Relaxed surfaces of BiSbO3 (Pna21)

Miller indices refer to the conventional cell with roughly a = 5.5 Å, b = 12.6 Å, c = 5.0 Å. A slab's termination, or an adsorbate's site, needn't be the most stable one. Unless it was free, the lattice is the bulk crystal's, which may come from another functional.

A (001) slab (12 Bi, 36 O and 12 Sb atoms), relaxed in r2SCAN with the first 26 atoms held:
60
Lattice="5.5428 0 0 0 12.6574 0 0 0 29.2006" pbc="T T F"
O 2.204 7.068 11.479
O 4.976 11.918 11.479
Sb 0.435 7.949 11.858
Sb 3.207 11.037 11.858
Bi 5.178 1.588 12.286
Bi 2.406 4.741 12.286
O 3.304 0.716 12.941
O 0.532 5.613 12.941
O 1.446 3.037 13.257
O 4.218 3.292 13.257
O 0.567 0.74 14.007
O 3.338 5.589 14.007
Sb 2.336 1.62 14.386
Sb 5.107 4.709 14.386
Bi 3.136 7.917 14.814
Bi 0.365 11.069 14.814
O 5.01 7.044 15.47
O 2.239 11.942 15.47
O 1.325 9.366 15.785
O 4.096 9.621 15.785
O 2.204 7.068 16.535
O 4.976 11.918 16.535
Sb 0.435 7.949 16.914
Sb 3.207 11.037 16.914
Bi 5.178 1.588 17.343
Bi 2.406 4.741 17.343
Bi 5.239 1.699 7.363
Bi 2.468 4.629 7.363
O 3.484 0.657 7.996
O 0.712 5.672 7.996
O 1.623 2.89 8.147
O 4.394 3.438 8.147
O 0.62 0.719 8.979
O 3.391 5.609 8.979
Sb 2.436 1.403 9.459
Sb 5.208 4.926 9.459
Bi 3.078 7.934 9.761
Bi 0.307 11.052 9.761
O 5.031 7.05 10.343
O 2.26 11.936 10.343
O 1.312 9.358 10.674
O 4.083 9.628 10.674
O 3.298 0.683 17.947
O 0.527 5.646 17.947
O 1.48 2.99 18.242
O 4.252 3.339 18.242
O 0.563 0.699 18.997
O 3.334 5.629 18.997
Sb 2.322 1.555 19.444
Sb 5.094 4.774 19.444
Bi 3.057 7.879 19.933
Bi 0.286 11.107 19.933
O 5.001 7.088 20.415
O 2.229 11.899 20.415
O 1.248 9.468 21.034
O 4.019 9.518 21.034
O 2.084 6.983 21.526
O 4.855 12.003 21.526
Sb 0.402 7.931 21.952
Sb 3.174 11.055 21.952

A (021) slab (12 Bi, 36 O and 12 Sb atoms), relaxed in r2SCAN with the first 22 atoms held:
60
Lattice="5.5428 0 0 0 16.201 0 0 0 28.2102" pbc="T T F"
O 0.567 12.442 12.028
O 2.239 10.392 12.262
Sb 3.207 8.784 12.826
Sb 2.336 12.893 12.874
O 1.446 14.705 12.875
O 4.218 14.905 13.035
O 4.976 9.708 13.08
Bi 2.406 0.441 13.181
O 5.01 3.41 13.155
Bi 3.136 4.501 13.188
O 2.204 2.764 14.003
O 0.532 0.714 14.237
Sb 0.435 3.215 14.849
Sb 5.107 15.306 14.801
O 1.325 5.027 14.851
O 4.096 5.226 15.01
O 3.338 0.03 15.055
O 3.304 9.932 15.131
Bi 0.365 6.963 15.156
Bi 5.178 11.023 15.163
O 0.567 9.286 15.978
O 2.239 7.236 16.212
Bi 5.249 0.817 7.488
O 3.383 16.02 7.472
O 0.669 15.446 8.486
O 1.572 1.671 8.927
O 4.373 1.863 9.096
Bi 2.479 3.641 9.227
O 4.926 6.532 9.166
Sb 2.416 16.096 9.157
Bi 3.133 7.704 9.281
O 2.187 5.932 9.958
O 0.621 3.887 10.296
O 1.299 8.217 10.7
Sb 0.413 6.392 10.812
Sb 5.189 2.314 10.938
O 4.054 8.457 10.992
O 3.406 3.207 11.062
Bi 0.366 10.198 11.238
O 3.321 13.059 11.187
Bi 5.126 14.185 11.292
Sb 3.27 5.677 16.764
O 1.438 11.576 16.773
Sb 2.32 9.774 16.855
O 4.989 0.19 17.031
O 4.98 6.597 17.009
O 4.217 11.648 16.983
Bi 2.406 13.56 17.128
Bi 3.156 1.367 17.179
O 2.159 15.834 17.808
O 0.484 13.805 18.05
O 1.269 1.886 18.629
Sb 0.408 0.011 18.747
Sb 5.045 12.214 18.693
O 3.362 13.193 18.948
O 4.123 1.779 19.058
Bi 0.627 3.708 19.467
O 2.509 3.831 20.353
Sb 3.464 2.205 20.88
O 5.214 3.018 21.183
